Relaxed structures: P63/mmc Ru(0001) on R-3m RbNdS2(10-14)

12 cells of Ru(0001) on 2 of RbNdS2(10-14), with [1-210] along [1-210]; the film is strained by +3.6% and −3.3% in the plane and +0.2% along its normal. The learned potential PET-MAD placed the film on the substrate, for up to three pairs of terminations. DFT then relaxed up to 6 Å on each side of the interface, with the rest of the substrate held and the rest of the film rigid, and the same atoms of each slab alone.

The interface (Nd12Rb12Ru72S24), relaxed in r2SCAN+rVV10:
120
Lattice="8.3916 0 0 0 9.0447 0 0 0 43.2" pbc="T T F"
S 0.003 1.717 7.17
S 4.198 1.717 7.17
Rb 2.103 8.158 7.181
Rb 6.299 8.158 7.181
Nd 2.098 3.547 7.481
Nd 6.293 3.547 7.481
S 0.001 5.561 7.532
S 4.197 5.561 7.532
S 2.098 3.72 10.285
S 6.294 3.72 10.285
Rb 0.002 1.155 10.434
Rb 4.197 1.155 10.434
Nd 4.195 5.734 10.413
Nd 8.391 5.734 10.413
S 2.097 7.674 10.61
S 6.293 7.674 10.61
S 0 5.791 13.353
S 4.196 5.791 13.353
Rb 2.098 3.205 13.558
Rb 6.294 3.205 13.558
Nd 2.098 7.728 13.558
Nd 6.294 7.728 13.558
S 0 0.62 13.764
S 4.196 0.62 13.764
S 2.098 7.737 16.421
S 6.294 7.737 16.421
Nd 0 0.629 16.627
Nd 4.196 0.629 16.627
Rb 0 5.152 16.627
Rb 4.196 5.152 16.627
S 2.098 2.567 16.832
S 6.294 2.567 16.832
S 0.018 0.679 19.459
S 4.181 0.68 19.459
Nd 2.1 2.612 19.632
Rb 6.296 7.095 19.686
Nd 6.296 2.633 19.758
Rb 2.1 7.122 19.767
S 0.042 4.525 19.918
S 4.159 4.525 19.919
Rb 4.237 0.045 22.539
Rb 8.363 0.045 22.54
S 6.3 2.591 22.615
Nd 4.26 4.575 22.845
Nd 8.34 4.575 22.845
S 6.3 6.584 22.888
S 2.104 2.553 23.212
S 2.104 6.48 23.506
Ru 6.301 2.666 25.207
Ru 6.302 7.155 25.327
Ru 0.732 2.625 25.365
Ru 3.479 2.625 25.365
Ru 2.105 4.928 25.444
Ru 0.702 7.165 25.421
Ru 3.509 7.165 25.42
Ru 2.106 0.39 25.472
Ru 4.936 0.376 25.512
Ru 7.667 0.376 25.512
Ru 4.932 4.886 25.547
Ru 7.671 4.886 25.549
Ru 2.106 1.927 27.487
Ru 4.91 1.938 27.468
Ru 7.692 1.938 27.468
Ru 0.703 4.174 27.498
Ru 3.51 4.174 27.497
Ru 2.106 6.453 27.497
Ru 4.912 6.464 27.515
Ru 7.691 6.464 27.516
Ru 0.714 8.723 27.501
Ru 3.498 8.723 27.501
Ru 6.301 8.707 27.514
Ru 6.3 4.188 27.57
Ru 2.106 0.412 29.637
Ru 4.9 0.405 29.627
Ru 7.703 0.405 29.627
Ru 6.301 2.649 29.621
Ru 0.71 2.659 29.621
Ru 3.502 2.659 29.621
Ru 2.106 4.924 29.625
Ru 4.892 4.927 29.636
Ru 7.711 4.927 29.636
Ru 0.711 7.184 29.617
Ru 3.501 7.184 29.617
Ru 6.301 7.182 29.634
Ru 2.106 1.933 31.77
Ru 4.903 1.933 31.77
Ru 7.7 1.933 31.77
Ru 0.707 4.194 31.77
Ru 3.504 4.194 31.77
Ru 6.302 4.194 31.77
Ru 2.106 6.455 31.77
Ru 4.903 6.455 31.77
Ru 7.7 6.455 31.77
Ru 0.707 8.716 31.77
Ru 3.504 8.716 31.77
Ru 6.302 8.716 31.77
Ru 2.105 0.395 33.917
Ru 4.902 0.395 33.917
Ru 7.699 0.395 33.917
Ru 0.707 2.656 33.917
Ru 3.504 2.656 33.917
Ru 6.301 2.656 33.917
Ru 2.105 4.917 33.917
Ru 4.902 4.917 33.917
Ru 7.699 4.917 33.917
Ru 0.707 7.178 33.917
Ru 3.504 7.178 33.917
Ru 6.301 7.178 33.917
Ru 2.106 1.943 35.974
Ru 4.903 1.943 35.974
Ru 7.7 1.943 35.974
Ru 0.707 4.205 35.974
Ru 3.504 4.205 35.974
Ru 6.301 4.205 35.974
Ru 2.106 6.466 35.974
Ru 4.903 6.466 35.974
Ru 7.7 6.466 35.974
Ru 0.707 8.727 35.974
Ru 3.504 8.727 35.974
Ru 6.301 8.727 35.974

The strained slab of P63/mmc Ru(0001) alone (Ru72), relaxed in r2SCAN+rVV10:
72
Lattice="8.3916 0 0 0 9.0447 0 0 0 24" pbc="T T F"
Ru 2.108 0.431 6.738
Ru 4.905 0.431 6.738
Ru 7.703 0.431 6.738
Ru 0.71 2.692 6.738
Ru 3.507 2.692 6.738
Ru 6.304 2.692 6.738
Ru 2.108 4.953 6.738
Ru 4.905 4.953 6.738
Ru 7.703 4.953 6.738
Ru 0.71 7.214 6.738
Ru 3.507 7.214 6.738
Ru 6.304 7.214 6.738
Ru 2.108 1.972 8.785
Ru 4.905 1.972 8.785
Ru 7.703 1.972 8.785
Ru 0.71 4.233 8.785
Ru 3.507 4.233 8.785
Ru 6.304 4.233 8.785
Ru 2.108 6.494 8.785
Ru 4.905 6.494 8.785
Ru 7.703 6.494 8.785
Ru 0.71 8.755 8.785
Ru 3.507 8.755 8.785
Ru 6.304 8.755 8.785
Ru 2.108 0.437 10.917
Ru 4.905 0.437 10.917
Ru 7.703 0.437 10.917
Ru 0.71 2.698 10.917
Ru 3.507 2.698 10.917
Ru 6.304 2.698 10.917
Ru 2.108 4.959 10.917
Ru 4.905 4.959 10.917
Ru 7.703 4.959 10.917
Ru 0.71 7.221 10.917
Ru 3.507 7.221 10.917
Ru 6.304 7.221 10.917
Ru 2.108 1.962 13.058
Ru 4.905 1.962 13.058
Ru 7.703 1.962 13.058
Ru 0.71 4.223 13.058
Ru 3.507 4.223 13.058
Ru 6.304 4.223 13.058
Ru 2.108 6.485 13.058
Ru 4.905 6.485 13.058
Ru 7.703 6.485 13.058
Ru 0.71 8.746 13.058
Ru 3.507 8.746 13.058
Ru 6.304 8.746 13.058
Ru 2.108 0.424 15.205
Ru 4.905 0.424 15.205
Ru 7.702 0.424 15.205
Ru 0.709 2.685 15.205
Ru 3.506 2.685 15.205
Ru 6.303 2.685 15.205
Ru 2.108 4.947 15.205
Ru 4.905 4.947 15.205
Ru 7.702 4.947 15.205
Ru 0.709 7.208 15.205
Ru 3.506 7.208 15.205
Ru 6.303 7.208 15.205
Ru 2.108 1.973 17.263
Ru 4.905 1.973 17.263
Ru 7.702 1.973 17.263
Ru 0.71 4.234 17.263
Ru 3.507 4.234 17.263
Ru 6.304 4.234 17.263
Ru 2.108 6.495 17.263
Ru 4.905 6.495 17.263
Ru 7.702 6.495 17.263
Ru 0.71 8.756 17.263
Ru 3.507 8.756 17.263
Ru 6.304 8.756 17.263
